Relaxed point defects in GeO2 (P21/c)

Each is one defect in a periodic cell, named by the atoms that it adds and removes. Nearby atoms may have rearranged, and its site needn't be the most stable one. Unless it was free, the lattice is the bulk crystal's, which may come from another functional.

One interstitial Ge atom (Ge37O72, charge +2), loosely relaxed in r2SCAN:
109
Lattice="8.4648 0 -5.1829 -1.1167 -8.6399 5.2023 -5.1148 0 -10.4239" pbc="T T T"
O 2.279 -0.935 -14.377
Ge 2.786 -2.163 -13.018
Ge 0.123 -2.176 -11.967
O 1.697 -1.211 -11.824
O 3.292 -3.391 -11.66
Ge -2.463 -0.007 -11.522
Ge 4.939 -0.021 -11.505
O -0.937 -1.008 -10.96
O 0.635 -3.312 -10.585
Ge 2.313 -0.135 -10.495
Ge 2.229 -4.329 -10.422
O 3.874 -1.074 -10.298
O -3.529 -1.016 -10.268
O -1.958 -3.319 -9.893
Ge -0.577 -0.129 -9.384
Ge -0.431 -4.32 -9.332
O 1.161 -5.264 -9.189
O 1.148 -0.919 -9.217
O 2.755 -7.414 -9.055
O 2.741 -3.093 -9.053
O -4.593 -3.118 -9.029
Ge -3.02 -2.152 -8.886
Ge 4.357 -2.161 -8.872
O -1.527 -5.469 -8.346
O -1.554 -1.198 -8.32
O 5.838 -1.149 -8.302
O 0.072 -3.143 -7.999
O 0.071 -7.469 -7.949
Ge 1.688 -6.485 -7.819
Ge 1.669 -2.153 -7.835
O -4.082 -5.499 -7.702
O 3.275 -5.48 -7.65
O -4.091 -1.176 -7.671
O 3.269 -1.163 -7.659
O -2.485 -7.497 -7.307
O -2.52 -3.18 -7.334
O 4.847 -3.178 -7.309
Ge -1.021 -6.431 -6.781
Ge -1.034 -2.166 -6.759
Ge 6.33 -2.167 -6.739
O 0.598 -5.516 -6.611
O 0.595 -1.222 -6.606
O 2.201 -7.742 -6.49
O 2.213 -3.352 -6.464
Ge -3.566 -4.34 -6.334
Ge 3.802 -4.341 -6.283
Ge 3.854 -0.104 -6.253
O -2.073 -5.312 -5.739
O 5.265 -5.332 -5.685
O -2.048 -0.996 -5.737
O 5.314 -1.034 -5.681
O -0.506 -3.255 -5.411
O -0.431 -7.555 -5.269
Ge 1.114 -4.215 -5.281
O 6.813 -3.254 -5.314
O -4.633 -5.313 -5.078
Ge 1.107 -0.113 -5.146
O 2.675 -5.306 -5.043
O 2.726 -1.074 -5.019
O -3.084 -7.654 -4.759
O 4.303 -7.636 -4.724
O -3.093 -3.294 -4.748
O 4.269 -3.332 -4.693
Ge -1.634 -4.225 -4.175
O -0.019 -5.115 -4.138
Ge 5.747 -4.306 -4.108
O 1.783 -7.55 -4.003
O 0.006 -0.976 -3.965
O 1.626 -3.105 -3.823
Ge -4.101 -6.463 -3.719
Ge 3.293 -6.456 -3.712
Ge 3.254 -2.163 -3.67
Ge 0.176 -6.797 -3.598
O -2.582 -5.49 -3.141
O 4.754 -5.485 -3.092
O 4.741 -1.148 -3.096
O -1.248 -7.631 -2.821
O 6.293 -7.487 -2.759
O -1.049 -3.164 -2.77
O 6.312 -3.151 -2.758
Ge 0.551 -2.175 -2.594
O 2.35 -5.337 -2.406
O 2.147 -1.184 -2.431
O -3.649 -7.483 -2.135
O 3.684 -7.477 -2.086
O 3.773 -3.13 -2.109
Ge 0.927 -6.172 -1.635
Ge -2.188 -6.511 -1.515
Ge 5.203 -6.504 -1.507
O 6.813 -5.552 -1.355
O -0.52 -1.233 -1.376
O -0.677 -5.418 -1.227
O 1.073 -3.406 -1.211
O 1.123 -7.851 -1.086
Ge 2.795 -4.2 -1.044
O 4.187 -5.313 -0.468
O -1.571 -7.662 -0.183
O 5.737 -7.655 -0.149
Ge 7.341 -8.638 0.013
O 1.533 -5.411 0.042
Ge -0.091 -4.195 0.064
O 3.177 -7.655 0.511
Ge -2.698 -8.627 1.056
Ge 4.669 -8.627 1.107
O -1.097 -5.227 1.262
O 0.504 -7.452 1.385
Ge 2.124 -6.536 1.551
Ge -0.585 -6.484 2.593
O -0.057 -7.703 3.962

One interstitial Ge atom (Ge37O72, charge +3, atomic moments summing to 0.9 μB), loosely relaxed in r2SCAN:
109
Lattice="8.4648 0 -5.1829 -1.1167 -8.6399 5.2023 -5.1148 0 -10.4239" pbc="T T T"
O 2.277 -0.936 -14.38
Ge 2.785 -2.164 -13.018
Ge 0.122 -2.181 -11.974
O 1.694 -1.214 -11.828
O 3.293 -3.391 -11.657
Ge -2.462 -0.01 -11.517
Ge 4.94 -0.025 -11.504
O -0.938 -1.017 -10.961
O 0.632 -3.314 -10.589
Ge 2.314 -0.154 -10.497
Ge 2.228 -4.331 -10.424
O 3.872 -1.064 -10.281
O -3.526 -1.013 -10.264
O -1.957 -3.311 -9.892
Ge -0.578 -0.151 -9.381
Ge -0.433 -4.317 -9.337
O 1.157 -5.266 -9.186
O 1.146 -0.92 -9.217
O 2.737 -3.098 -9.053
O 2.756 -7.419 -9.046
O -4.589 -3.114 -9.025
Ge 4.354 -2.17 -8.87
Ge -3.017 -2.148 -8.879
O -1.53 -5.468 -8.349
O -1.548 -1.194 -8.302
O 5.831 -1.146 -8.299
O 0.071 -7.463 -7.951
O 0.07 -3.15 -7.993
Ge 1.689 -6.484 -7.814
Ge 1.667 -2.165 -7.833
O -4.082 -5.504 -7.7
O -4.092 -1.175 -7.666
O 3.267 -1.171 -7.662
O 3.279 -5.488 -7.642
O -2.482 -7.5 -7.303
O -2.518 -3.185 -7.328
O 4.853 -3.182 -7.313
Ge -1.022 -6.421 -6.795
Ge -1.036 -2.182 -6.745
Ge 6.331 -2.158 -6.742
O 0.601 -5.522 -6.582
O 0.588 -1.233 -6.603
O 2.2 -7.734 -6.463
O 2.218 -3.355 -6.461
Ge -3.567 -4.344 -6.328
Ge 3.808 -4.338 -6.287
Ge 3.859 -0.107 -6.27
O -2.061 -5.316 -5.725
O 5.273 -5.331 -5.684
O -2.049 -1.002 -5.728
O 5.312 -1.032 -5.683
O -0.498 -3.28 -5.393
O -0.437 -7.568 -5.296
Ge 1.128 -4.213 -5.271
O 6.813 -3.264 -5.331
Ge 1.093 -0.115 -5.157
O -4.631 -5.317 -5.075
O 2.68 -5.307 -5.035
O 2.719 -1.049 -5.036
O -3.069 -7.659 -4.747
O 4.295 -7.636 -4.725
O -3.092 -3.295 -4.746
O 4.269 -3.326 -4.702
Ge -1.64 -4.22 -4.159
Ge 5.745 -4.302 -4.108
O 0.016 -5.102 -4.045
O 0.002 -0.973 -3.968
O 1.746 -7.527 -3.946
O 1.633 -3.094 -3.826
Ge 0.134 -6.802 -3.701
Ge -4.102 -6.468 -3.718
Ge 3.302 -6.456 -3.717
Ge 3.256 -2.146 -3.684
O -2.574 -5.5 -3.137
O 4.739 -5.472 -3.088
O 4.739 -1.143 -3.101
O -1.19 -7.61 -2.811
O 6.289 -7.479 -2.768
O -1.046 -3.157 -2.767
O 6.312 -3.152 -2.763
Ge 0.553 -2.162 -2.596
O 2.294 -5.358 -2.416
O 2.15 -1.178 -2.436
O -3.635 -7.495 -2.139
O 3.678 -7.467 -2.089
O 3.768 -3.134 -2.127
Ge -2.198 -6.511 -1.51
Ge 5.206 -6.499 -1.509
Ge 0.97 -6.167 -1.528
O 6.812 -5.548 -1.364
O -0.517 -1.23 -1.376
O -0.642 -5.44 -1.281
O 1.088 -7.866 -1.181
O 1.074 -3.407 -1.213
Ge 2.798 -4.177 -1.048
O 4.173 -5.309 -0.481
O -1.576 -7.661 -0.192
O 5.735 -7.65 -0.153
Ge 7.34 -8.635 0.014
O 1.54 -5.4 0.068
Ge -0.094 -4.173 0.067
O 3.165 -7.651 0.498
Ge -2.705 -8.63 1.06
Ge 4.671 -8.623 1.101
O -1.096 -5.233 1.236
O 0.502 -7.446 1.355
Ge 2.125 -6.547 1.567
Ge -0.585 -6.483 2.587
O -0.053 -7.702 3.959

O in place of one Ge atom (Ge35O73, charge +2, atomic moments summing to 1.7 μB), loosely relaxed in r2SCAN:
108
Lattice="8.4648 0 -5.1829 -1.1167 -8.6399 5.2023 -5.1148 0 -10.4239" pbc="T T T"
O 2.255 -0.946 -14.385
Ge 2.691 -2.196 -13.033
O 4.237 -0.973 -12.83
Ge 0.071 -2.167 -11.922
O 4.428 -0.059 -11.868
O 1.711 -1.235 -11.754
O 3.334 -3.319 -11.641
Ge -2.419 0.001 -11.502
O -0.954 -1.012 -10.891
O 0.638 -3.318 -10.581
Ge 2.242 -4.277 -10.445
Ge 2.228 -0.057 -10.326
O -3.505 -0.965 -10.213
O 3.845 -0.899 -10.035
O -1.909 -3.316 -9.942
Ge -0.444 -4.326 -9.358
O 1.178 -5.237 -9.218
O 2.78 -7.392 -9.06
O 1.128 -0.961 -9.149
O 2.77 -3.108 -9.023
O -4.566 -3.019 -9.004
Ge -2.904 -2.17 -8.962
Ge 4.38 -2.165 -8.813
O -1.481 -5.46 -8.306
O -1.508 -1.126 -8.284
O 5.86 -1.15 -8.253
O 0.094 -7.469 -7.996
O 0.092 -3.174 -7.992
Ge 1.664 -6.439 -7.911
Ge 1.692 -2.179 -7.786
O -4.072 -5.475 -7.651
O 3.31 -5.557 -7.602
O 3.273 -1.195 -7.583
O -2.488 -7.485 -7.317
O 4.869 -3.198 -7.281
O -2.529 -3.1 -7.342
Ge -0.967 -2.219 -6.757
Ge -0.994 -6.499 -6.735
Ge 6.351 -2.174 -6.694
O 0.652 -5.599 -6.576
O 0.607 -1.24 -6.578
O 2.175 -7.789 -6.477
O 2.207 -3.414 -6.43
Ge -3.523 -4.304 -6.324
Ge 3.811 -4.35 -6.253
Ge 3.8 -0.015 -6.248
O 5.273 -5.401 -5.668
O -2.041 -5.301 -5.733
O 5.292 -1.02 -5.677
O -2.005 -1.138 -5.636
O -0.457 -7.674 -5.377
O -0.433 -3.359 -5.398
O 6.872 -3.35 -5.345
Ge 1.145 -4.346 -5.185
Ge 1.113 -0.019 -5.189
O -4.611 -5.238 -5.06
O 2.724 -5.342 -5.018
O 2.711 -0.997 -5.013
O -2.997 -3.207 -4.761
O -3.037 -7.598 -4.737
O 4.254 -7.643 -4.658
O 4.296 -3.33 -4.696
Ge -1.536 -4.281 -4.151
Ge -1.576 -8.62 -4.139
Ge 5.767 -4.331 -4.11
Ge -1.576 -0.021 -4.103
O 0.044 -5.275 -3.977
O 0.054 -0.936 -3.951
O 1.624 -7.414 -3.821
Ge -4.066 -6.406 -3.752
O 1.651 -3.115 -3.813
Ge 3.253 -2.156 -3.665
Ge 3.222 -6.458 -3.618
O 4.731 -5.483 -3.082
O -2.589 -5.403 -3.134
O 4.737 -1.155 -3.075
O -1.05 -7.468 -2.778
O 6.315 -7.468 -2.763
O -1.017 -3.145 -2.768
O 6.273 -3.179 -2.746
Ge 0.553 -6.488 -2.595
Ge 0.574 -2.161 -2.593
O 2.136 -5.488 -2.414
O 2.165 -1.172 -2.41
O -3.494 -7.491 -2.263
O 3.718 -7.493 -2.073
O 3.727 -3.181 -2.094
Ge 5.224 -6.502 -1.512
Ge -2.103 -6.449 -1.543
O -0.508 -5.545 -1.361
O 6.839 -5.53 -1.36
O -0.505 -1.226 -1.357
O 1.063 -7.707 -1.216
O 1.09 -3.369 -1.194
Ge 2.692 -4.343 -1.074
O 4.182 -5.337 -0.493
O -1.671 -7.725 -0.224
O 5.756 -7.647 -0.152
Ge 7.344 -8.636 0.012
Ge 0.011 -4.317 0.007
O 1.603 -5.291 0.195
O 3.168 -7.627 0.514
Ge 4.647 -8.631 1.083
O -1.069 -5.252 1.228
O 0.511 -7.409 1.366
Ge 2.137 -6.465 1.54
Ge -0.553 -6.481 2.604
O -0.029 -7.695 3.982

O in place of one Ge atom (Ge35O73, charge -2), loosely relaxed in r2SCAN:
108
Lattice="8.4648 0 -5.1829 -1.1167 -8.6399 5.2023 -5.1148 0 -10.4239" pbc="T T T"
O 2.247 -0.942 -14.386
Ge 2.726 -2.2 -13.003
Ge 0.08 -2.171 -11.917
O 1.68 -1.241 -11.781
O 3.292 -3.412 -11.63
Ge -2.416 -0.001 -11.48
O -0.946 -1.013 -10.901
O 0.638 -3.328 -10.568
Ge 2.233 -8.634 -10.398
Ge 2.248 -4.323 -10.388
Ge 2.289 -0.123 -10.304
O -3.514 -0.975 -10.222
O 3.737 -1.111 -10.146
O -1.951 -3.297 -9.914
Ge -0.473 -4.285 -9.329
O 1.131 -5.261 -9.202
O 1.115 -0.987 -9.15
O 2.767 -7.394 -9.066
O 2.743 -3.184 -8.954
O -4.594 -3.09 -9.033
Ge -2.974 -2.126 -8.867
Ge 4.36 -2.143 -8.871
O -1.485 -5.468 -8.305
O -1.498 -1.143 -8.315
O 5.833 -1.146 -8.264
O 0.075 -7.47 -8.003
Ge 1.67 -6.456 -7.891
O 0.062 -3.163 -7.948
Ge 1.671 -2.187 -7.775
O -4.077 -5.492 -7.633
O 3.271 -5.518 -7.607
O -4.203 -1.213 -7.635
O 3.25 -1.193 -7.571
O -2.482 -7.495 -7.318
O -2.513 -3.158 -7.324
O 4.844 -3.174 -7.285
O 3.31 -8.49 -6.826
Ge -0.988 -6.519 -6.718
Ge 6.332 -2.157 -6.735
Ge -1.032 -2.118 -6.687
O 2.141 -7.859 -6.558
O 0.644 -5.597 -6.574
O 0.623 -1.222 -6.569
O 2.204 -3.396 -6.399
Ge 3.816 -4.352 -6.264
Ge -3.534 -4.323 -6.277
Ge 3.795 -0.017 -6.255
O -2.022 -5.323 -5.736
O 5.32 -5.302 -5.69
O 5.284 -1.016 -5.676
O -2.004 -1.111 -5.646
O -0.429 -7.694 -5.381
O -0.429 -3.358 -5.391
O 6.876 -3.308 -5.358
Ge 1.147 -4.343 -5.186
O -4.617 -5.324 -5.028
O 2.729 -5.331 -5.02
O 2.71 -0.981 -4.997
O -3.019 -7.605 -4.763
O 4.292 -7.568 -4.66
O -3.062 -3.319 -4.719
O 4.285 -3.309 -4.687
Ge -1.537 -4.265 -4.161
Ge -1.57 -8.605 -4.115
Ge 5.77 -4.321 -4.127
O 0.069 -5.261 -3.981
O 0.05 -0.897 -3.946
O 1.661 -7.426 -3.83
O 1.649 -3.097 -3.807
Ge 3.302 -6.509 -3.674
Ge 3.249 -2.148 -3.662
Ge -4.021 -6.457 -3.647
O -2.543 -5.368 -3.138
O 4.731 -1.154 -3.082
O 4.736 -5.425 -3.05
O -0.956 -7.456 -2.8
O 6.309 -7.469 -2.773
O 6.277 -3.172 -2.756
O -1.011 -3.124 -2.782
Ge 0.599 -6.478 -2.611
Ge 0.557 -2.117 -2.615
O 2.178 -5.488 -2.43
O 2.169 -1.163 -2.405
O -3.409 -7.408 -2.238
O 3.723 -3.165 -2.081
O 3.723 -7.483 -2.043
Ge -2.09 -6.472 -1.55
Ge 5.231 -6.499 -1.532
O -0.485 -5.519 -1.383
O -0.514 -1.214 -1.355
O 6.84 -5.544 -1.342
O 1.091 -7.685 -1.2
O 1.092 -3.364 -1.219
Ge 2.692 -4.339 -1.066
O 4.181 -5.324 -0.479
O -1.566 -7.621 -0.185
O 5.752 -7.646 -0.154
Ge -0.016 -8.634 0.012
Ge 0.006 -4.302 -0.007
O 1.602 -5.3 0.188
O 3.168 -7.626 0.523
Ge -2.798 -8.634 0.923
Ge 4.648 -8.632 1.078
O -1.065 -5.241 1.226
O 0.537 -7.409 1.386
Ge 2.138 -6.456 1.552
Ge -0.572 -6.497 2.593
O -0.033 -7.708 3.975

O in place of one Ge atom (Ge35O73, charge -4), loosely relaxed in r2SCAN:
108
Lattice="8.4648 0 -5.1829 -1.1167 -8.6399 5.2023 -5.1148 0 -10.4239" pbc="T T T"
O 2.226 -1.03 -14.372
Ge 2.773 -2.096 -13.078
Ge 0.103 -2.134 -11.944
O 1.723 -1.224 -11.745
O 3.316 -3.354 -11.639
Ge 4.916 -0.009 -11.476
Ge -2.572 -0.001 -11.431
O -0.888 -0.961 -10.928
O 0.641 -3.305 -10.574
Ge 2.228 -4.32 -10.444
O -3.305 -1.027 -10.182
O 3.808 -0.984 -10.23
O -1.909 -3.335 -9.886
Ge -0.436 -4.312 -9.338
O 1.178 -5.2 -9.157
O 1.152 -0.922 -9.16
O -4.561 -3.112 -9.035
O 2.733 -3.089 -9.033
O 2.78 -7.389 -8.946
Ge -2.957 -2.114 -8.899
Ge 4.319 -2.15 -8.899
O 5.743 -1.162 -8.365
O -1.466 -5.474 -8.309
O -1.445 -1.137 -8.264
O 0.09 -3.149 -7.957
O 0.098 -7.486 -7.93
Ge 1.694 -6.511 -7.844
Ge 1.667 -2.15 -7.791
O -4.048 -5.432 -7.684
O 3.285 -5.442 -7.584
O -4.054 -1.187 -7.606
O 3.244 -1.167 -7.615
O -2.496 -7.477 -7.292
O -2.474 -3.164 -7.309
O 4.811 -3.192 -7.307
Ge -1.006 -6.511 -6.745
Ge -1.012 -2.158 -6.725
Ge 6.237 -2.195 -6.701
O 7.306 -0.789 -6.697
O 0.607 -5.534 -6.576
O 0.597 -1.216 -6.555
O -5.09 -7.582 -6.47
O 2.204 -7.681 -6.377
O 2.195 -3.367 -6.405
Ge -3.544 -4.322 -6.303
Ge 3.803 -4.344 -6.238
O -2.034 -5.302 -5.714
O 5.302 -5.337 -5.667
O -2.057 -1.008 -5.694
O 5.152 -1.057 -5.649
O -0.472 -3.312 -5.358
O 6.868 -3.342 -5.373
O -0.457 -7.609 -5.343
Ge 1.107 -8.636 -5.204
Ge 1.113 -4.329 -5.211
O -4.626 -5.265 -5.038
O 2.708 -5.318 -5.002
O 2.666 -1.004 -5.035
O -3.018 -7.567 -4.699
O 4.284 -7.627 -4.69
O -3.062 -3.301 -4.722
O 4.298 -3.328 -4.682
Ge -1.593 -8.622 -4.156
Ge -1.586 -4.3 -4.121
Ge 5.797 -4.323 -4.08
Ge -1.593 -0.001 -4.089
O 0.04 -5.244 -3.961
O 0.024 -0.94 -3.956
O 1.634 -7.423 -3.809
O 1.672 -3.118 -3.84
Ge -4.15 -6.495 -3.693
Ge 3.297 -2.104 -3.663
Ge 3.256 -6.478 -3.644
O -2.621 -5.461 -3.097
O 4.711 -5.458 -3.07
O 4.769 -1.143 -3.097
O -1.033 -7.464 -2.775
O 6.287 -7.378 -2.833
O -1.05 -3.129 -2.773
O 6.305 -3.188 -2.719
Ge 0.558 -6.479 -2.591
Ge 0.628 -2.197 -2.618
O 2.219 -1.158 -2.476
O 2.165 -5.514 -2.415
O -3.604 -7.485 -2.081
O 3.721 -7.513 -2.095
O 3.739 -3.162 -2.083
Ge -2.131 -6.492 -1.533
Ge 5.238 -6.538 -1.463
O -0.52 -5.542 -1.368
O 6.819 -5.497 -1.386
O 1.123 -3.489 -1.258
O 1.057 -7.703 -1.225
O 0.081 -1.382 -1.129
Ge 2.668 -8.636 -1.028
Ge 2.722 -4.344 -1.046
O 4.181 -5.306 -0.498
O -1.608 -7.661 -0.179
Ge -0.017 -8.627 0.029
O 5.647 -7.444 -0.039
Ge 0.03 -4.303 0.026
O 1.614 -5.335 0.188
O 3.133 -7.65 0.531
Ge 4.816 -8.629 1.009
O -1.053 -5.255 1.229
O 0.517 -7.401 1.348
Ge 2.151 -6.491 1.558
Ge -0.52 -6.509 2.663

O in place of one Ge atom (Ge35O73, charge +1, atomic moments summing to 2.6 μB), loosely relaxed in r2SCAN:
108
Lattice="8.4648 0 -5.1829 -1.1167 -8.6399 5.2023 -5.1148 0 -10.4239" pbc="T T T"
O 2.252 -0.944 -14.387
Ge 2.714 -2.183 -13.023
O 4.256 -1.013 -12.864
Ge 0.079 -2.166 -11.921
O 1.718 -1.234 -11.751
O 3.332 -3.333 -11.634
O -0.946 -1.011 -10.896
O 0.642 -3.32 -10.581
Ge 2.248 -4.291 -10.433
Ge 2.244 -0.058 -10.327
O -3.503 -0.967 -10.226
O 3.835 -0.952 -10.055
O -1.922 -3.312 -9.937
Ge -0.452 -4.316 -9.358
O 1.165 -5.239 -9.22
O 1.131 -0.961 -9.151
O 2.77 -7.386 -9.071
O 2.767 -3.101 -9.022
O -4.571 -3.032 -9.011
Ge -2.919 -2.152 -8.943
Ge 4.378 -2.16 -8.795
O -1.483 -5.457 -8.309
O -1.493 -1.148 -8.295
O 5.859 -1.156 -8.241
O 0.095 -7.464 -7.999
O 0.097 -3.179 -7.985
Ge 1.672 -6.432 -7.906
Ge 1.689 -2.172 -7.781
O -4.074 -5.477 -7.647
O 3.279 -5.505 -7.629
O 3.269 -1.196 -7.562
O -2.483 -7.484 -7.326
O 4.866 -3.196 -7.272
O -2.527 -3.115 -7.339
Ge -0.973 -2.218 -6.759
O 3.368 -8.621 -6.746
Ge -0.991 -6.499 -6.737
Ge 6.351 -2.175 -6.69
O 0.65 -5.593 -6.575
O 0.604 -1.238 -6.575
O 2.196 -7.809 -6.525
O 2.206 -3.405 -6.417
Ge -3.531 -8.635 -6.298
Ge 3.809 -4.361 -6.256
Ge -3.524 -4.312 -6.31
Ge 3.796 -0.015 -6.237
O 5.281 -5.376 -5.664
O -2.032 -5.299 -5.735
O 5.289 -1.021 -5.67
O -2.009 -1.15 -5.638
O -0.447 -7.674 -5.386
O -0.432 -3.356 -5.395
O 6.874 -3.341 -5.34
Ge 1.148 -4.346 -5.183
Ge 1.101 -0.016 -5.185
O -4.603 -5.251 -5.044
O 2.724 -5.347 -5.018
O 2.704 -0.99 -4.999
O -3.027 -7.597 -4.768
O -2.997 -3.205 -4.754
O 4.289 -3.326 -4.69
O 4.211 -7.701 -4.637
Ge -1.579 -8.608 -4.131
Ge -1.533 -4.28 -4.148
Ge 5.764 -4.328 -4.112
Ge -1.61 -0.009 -4.117
O 0.052 -5.269 -3.976
O 0.039 -0.93 -3.946
O 1.627 -7.419 -3.824
O 1.65 -3.111 -3.808
Ge -4.054 -6.437 -3.71
Ge 3.252 -2.155 -3.661
Ge 3.239 -6.485 -3.633
O 4.729 -5.481 -3.078
O -2.585 -5.389 -3.138
O 4.738 -1.153 -3.073
O -1.021 -7.462 -2.787
O 6.308 -7.467 -2.763
O -1.015 -3.144 -2.765
O 6.283 -3.171 -2.747
Ge 0.554 -6.486 -2.592
Ge 0.569 -2.153 -2.594
O 2.144 -5.496 -2.417
O 2.165 -1.17 -2.409
O -3.483 -7.455 -2.279
O 3.716 -7.493 -2.056
O 3.729 -3.178 -2.09
Ge -2.136 -6.48 -1.553
Ge 5.22 -6.501 -1.512
O -0.524 -5.556 -1.355
O 6.838 -5.533 -1.358
O -0.507 -1.224 -1.353
O 1.064 -7.707 -1.207
O 1.085 -3.374 -1.201
Ge 2.688 -4.343 -1.074
O 4.178 -5.333 -0.491
O -1.671 -7.728 -0.218
O 5.754 -7.647 -0.154
Ge 7.348 -8.633 0.016
Ge 0.005 -4.321 0.004
O 1.6 -5.296 0.192
O 3.168 -7.625 0.52
Ge 4.649 -8.628 1.084
O -1.072 -5.251 1.233
O 0.51 -7.408 1.368
Ge 2.134 -6.461 1.543
Ge -0.557 -6.484 2.603
O -0.032 -7.697 3.974

O in place of one Ge atom (Ge35O73, charge -1, atomic moments summing to 0.9 μB), loosely relaxed in r2SCAN:
108
Lattice="8.4648 0 -5.1829 -1.1167 -8.6399 5.2023 -5.1148 0 -10.4239" pbc="T T T"
O 2.255 -0.944 -14.386
Ge 2.721 -2.186 -13
Ge 0.08 -2.171 -11.924
O 4.494 -0.019 -11.856
O 1.687 -1.227 -11.778
O 3.309 -3.378 -11.637
O -0.947 -1.012 -10.905
O 0.641 -3.324 -10.575
Ge 2.246 -4.312 -10.406
Ge 2.261 -0.093 -10.312
O -3.506 -0.974 -10.22
O 3.724 -1.111 -10.145
O -1.931 -3.312 -9.929
Ge -0.456 -4.298 -9.334
O 1.148 -5.257 -9.205
O 1.12 -0.982 -9.153
O 2.771 -7.408 -9.049
O 2.748 -3.163 -8.976
O -4.576 -3.033 -9.011
Ge 4.372 -2.159 -8.853
Ge -2.924 -2.149 -8.91
O -1.482 -5.466 -8.304
O 5.836 -1.154 -8.265
O -1.49 -1.148 -8.319
O 0.099 -7.472 -7.992
O 0.064 -3.167 -7.954
Ge 1.684 -6.45 -7.887
Ge 1.668 -2.188 -7.778
O -4.202 -1.046 -7.663
O -4.073 -5.486 -7.639
O 3.278 -5.508 -7.618
O 3.256 -1.192 -7.586
O -2.478 -7.492 -7.321
O 4.851 -3.18 -7.279
O -2.53 -3.125 -7.324
Ge -0.987 -6.51 -6.728
Ge 6.336 -2.159 -6.725
Ge -1.025 -2.123 -6.679
O 0.654 -5.604 -6.57
O 0.621 -1.222 -6.57
O 2.197 -7.824 -6.499
O 2.203 -3.397 -6.406
Ge -3.533 -8.639 -6.29
Ge -3.53 -4.321 -6.287
Ge 3.812 -4.348 -6.259
Ge 3.798 -0.016 -6.259
O -2.027 -5.321 -5.735
O 5.312 -5.312 -5.69
O -2.019 -1.099 -5.66
O 5.287 -1.013 -5.676
O -0.439 -7.685 -5.385
O -0.439 -3.362 -5.387
O 6.88 -3.309 -5.348
Ge 1.144 -4.338 -5.184
O -4.625 -5.313 -5.05
O 2.726 -5.323 -5.018
O 2.712 -0.984 -5.005
O -3.023 -7.604 -4.762
O 4.278 -7.581 -4.664
O -3.057 -3.329 -4.712
O 4.29 -3.309 -4.688
Ge -1.571 -8.613 -4.126
Ge -1.543 -4.284 -4.15
Ge 5.771 -4.322 -4.121
O 0.058 -5.268 -3.981
O 0.04 -0.908 -3.957
O 1.644 -7.428 -3.83
O 1.646 -3.099 -3.808
Ge 3.29 -6.507 -3.676
Ge -4.048 -6.45 -3.683
Ge 3.249 -2.147 -3.664
O -2.569 -5.408 -3.128
O 4.734 -5.431 -3.055
O 4.734 -1.15 -3.082
O -0.996 -7.464 -2.795
O 6.309 -7.469 -2.777
O 6.281 -3.167 -2.752
O -1.017 -3.138 -2.775
Ge 0.578 -6.482 -2.602
Ge 0.555 -2.125 -2.616
O 2.167 -5.494 -2.431
O 2.164 -1.161 -2.412
O -3.475 -7.443 -2.251
O 3.724 -7.485 -2.051
O 3.723 -3.165 -2.086
Ge -2.117 -6.488 -1.539
Ge 5.231 -6.5 -1.532
O -0.502 -5.527 -1.381
O 6.84 -5.539 -1.352
O -0.511 -1.219 -1.358
O 1.085 -7.69 -1.206
O 1.092 -3.364 -1.212
Ge 2.694 -4.349 -1.078
O 4.183 -5.329 -0.482
O -1.579 -7.63 -0.186
O 5.758 -7.646 -0.154
Ge -0.015 -8.637 0.013
Ge 7.348 -8.637 0.019
Ge 0.003 -4.305 -0.012
O 1.6 -5.291 0.192
O 3.172 -7.624 0.522
Ge -2.792 -8.636 0.94
Ge 4.653 -8.628 1.08
O -1.058 -5.229 1.232
O 0.533 -7.41 1.384
Ge 2.137 -6.458 1.548
Ge -0.57 -6.495 2.591
O -0.033 -7.704 3.978
